Relaxed surfaces of PdTe (P63/mmc)

Miller indices refer to the conventional cell with roughly a = 4.2 Å, c = 5.7 Å. A slab's termination, or an adsorbate's site, needn't be the most stable one. Unless it was free, the lattice is the bulk crystal's, which may come from another functional.

A (0001) slab with O added as an adsorbate (1 O, 16 Pd and 16 Te atoms), relaxed in RPBE with the first 22 atoms held:
33
Lattice="4.2456 7.3536 0 -4.2456 7.3536 0 0 0 25.8883" pbc="T T F"
Te -2.123 8.559 6.02
Te 2.123 8.559 6.02
Pd 0 0.122 7.319
Pd 0 7.476 7.319
Pd -2.123 10.739 7.528
Pd 2.123 10.739 7.528
Te -2.123 6.083 8.461
Te 2.123 6.083 8.461
Te 0 2.507 8.92
Te 0 9.861 8.92
Pd 0 7.311 10.17
Pd 0 14.664 10.17
Pd -2.123 3.812 10.34
Pd 2.123 3.812 10.34
Te 0 4.988 11.674
Te -2.123 8.665 11.714
Te 2.123 8.665 11.714
Te 0 12.341 11.674
Pd 0 0.135 13.049
Pd 0 7.488 13.049
Pd -2.123 10.987 13.219
Pd 2.123 10.987 13.219
Te -2.16 6.203 14.513
Te 2.161 6.204 14.514
Te 0.001 2.468 14.755
Te 0 9.673 14.956
Pd 0.002 0.042 15.867
Pd 0 7.025 15.885
Pd -2.101 10.99 16.091
Pd 2.102 10.986 16.091
Te 0 4.806 17.3
Te 0.003 11.621 17.64
O 0.005 13.541 17.569

A (0001) slab with O added as an adsorbate (1 O, 16 Pd and 16 Te atoms), relaxed in RPBE with the first 22 atoms held:
33
Lattice="4.2456 7.3536 0 -4.2456 7.3536 0 0 0 25.8883" pbc="T T F"
Te -2.123 8.559 6.02
Te 2.123 8.559 6.02
Pd 0 0.122 7.319
Pd 0 7.476 7.319
Pd -2.123 10.739 7.528
Pd 2.123 10.739 7.528
Te -2.123 6.083 8.461
Te 2.123 6.083 8.461
Te 0 2.507 8.92
Te 0 9.861 8.92
Pd 0 7.311 10.17
Pd 0 14.664 10.17
Pd -2.123 3.812 10.34
Pd 2.123 3.812 10.34
Te 0 4.988 11.674
Te -2.123 8.665 11.714
Te 2.123 8.665 11.714
Te 0 12.341 11.674
Pd 0 0.135 13.049
Pd 0 7.488 13.049
Pd -2.123 10.987 13.219
Pd 2.123 10.987 13.219
Te 2.123 6.477 14.447
Te -2.122 6.399 14.626
Te 0.068 2.685 14.929
Te -0.065 10.039 14.929
Pd -4.089 7.471 15.941
Pd -0.154 7.471 15.941
Pd -2.12 3.983 16.037
Pd 2.124 4.203 15.998
O 2.124 7.703 16.001
Te -0.049 5.17 17.319
Te 0.053 12.522 17.317

A (0001) slab with OH added as an adsorbate (1 H, 1 O, 16 Pd and 16 Te atoms), relaxed in RPBE with the first 22 atoms held:
34
Lattice="4.2456 7.3536 0 -4.2456 7.3536 0 0 0 25.8883" pbc="T T F"
Te -2.123 8.559 6.02
Te 2.123 8.559 6.02
Pd 0 0.122 7.319
Pd 0 7.476 7.319
Pd -2.123 10.739 7.528
Pd 2.123 10.739 7.528
Te -2.123 6.083 8.461
Te 2.123 6.083 8.461
Te 0 2.507 8.92
Te 0 9.861 8.92
Pd 0 7.311 10.17
Pd 0 14.664 10.17
Pd -2.123 3.812 10.34
Pd 2.123 3.812 10.34
Te 0 4.988 11.674
Te -2.123 8.665 11.714
Te 2.123 8.665 11.714
Te 0 12.341 11.674
Pd 0 0.135 13.049
Pd 0 7.488 13.049
Pd -2.123 10.987 13.219
Pd 2.123 10.987 13.219
Te -2.118 6.187 14.245
Te 2.14 6.544 14.841
Te -0.007 9.962 14.944
Te 0.042 2.612 14.951
Pd 2.144 4.013 16.036
Pd -4.067 7.41 15.994
Pd -0.142 7.409 15.991
Pd -2.103 4.014 16.054
O -2.103 7.831 16.984
H -2.103 8.792 17.162
Te 0.018 5.088 17.329
Te 0.024 12.442 17.328

A (0001) slab with OH added as an adsorbate (1 H, 1 O, 16 Pd and 16 Te atoms), relaxed in RPBE with the first 22 atoms held:
34
Lattice="4.2456 7.3536 0 -4.2456 7.3536 0 0 0 25.8883" pbc="T T F"
Te -2.123 8.559 6.02
Te 2.123 8.559 6.02
Pd 0 0.122 7.319
Pd 0 7.476 7.319
Pd -2.123 10.739 7.528
Pd 2.123 10.739 7.528
Te -2.123 6.083 8.461
Te 2.123 6.083 8.461
Te 0 2.507 8.92
Te 0 9.861 8.92
Pd 0 7.311 10.17
Pd 0 14.664 10.17
Pd -2.123 3.812 10.34
Pd 2.123 3.812 10.34
Te 0 4.988 11.674
Te -2.123 8.665 11.714
Te 2.123 8.665 11.714
Te 0 12.341 11.674
Pd 0 0.135 13.049
Pd 0 7.488 13.049
Pd -2.123 10.987 13.219
Pd 2.123 10.987 13.219
Te 2.123 6.183 14.25
Te -2.118 6.448 14.841
Te -0.001 2.567 14.909
Te 0.005 9.922 14.914
Pd 2.124 3.982 16.044
Pd 0.144 7.35 15.982
Pd 4.111 7.352 15.98
Pd -2.121 3.923 16.062
O 2.128 8.015 16.856
Te 0.005 5.041 17.339
Te -0.002 12.396 17.336
H 2.127 7.727 17.787

A (0001) slab (16 Pd and 16 Te atoms), relaxed in RPBE with the first 22 atoms held:
32
Lattice="4.2456 7.3536 0 -4.2456 7.3536 0 0 0 25.8883" pbc="T T F"
Te -2.123 8.559 6.02
Te 2.123 8.559 6.02
Pd 0 0.122 7.319
Pd 0 7.476 7.319
Pd -2.123 10.739 7.528
Pd 2.123 10.739 7.528
Te -2.123 6.083 8.461
Te 2.123 6.083 8.461
Te 0 2.507 8.92
Te 0 9.861 8.92
Pd 0 7.311 10.17
Pd 0 14.664 10.17
Pd -2.123 3.812 10.34
Pd 2.123 3.812 10.34
Te 0 4.988 11.674
Te -2.123 8.665 11.714
Te 2.123 8.665 11.714
Te 0 12.341 11.674
Pd 0 0.135 13.049
Pd 0 7.488 13.049
Pd -2.123 10.987 13.219
Pd 2.123 10.987 13.219
Te -2.122 6.171 14.466
Te 2.124 6.171 14.465
Te 0.004 2.386 14.951
Te 0.001 9.739 14.951
Pd 0.001 7.043 15.861
Pd 0.003 14.397 15.86
Pd -2.119 3.787 16.065
Pd 2.126 3.794 16.066
Te 0.001 4.866 17.372
Te 0.006 12.22 17.371
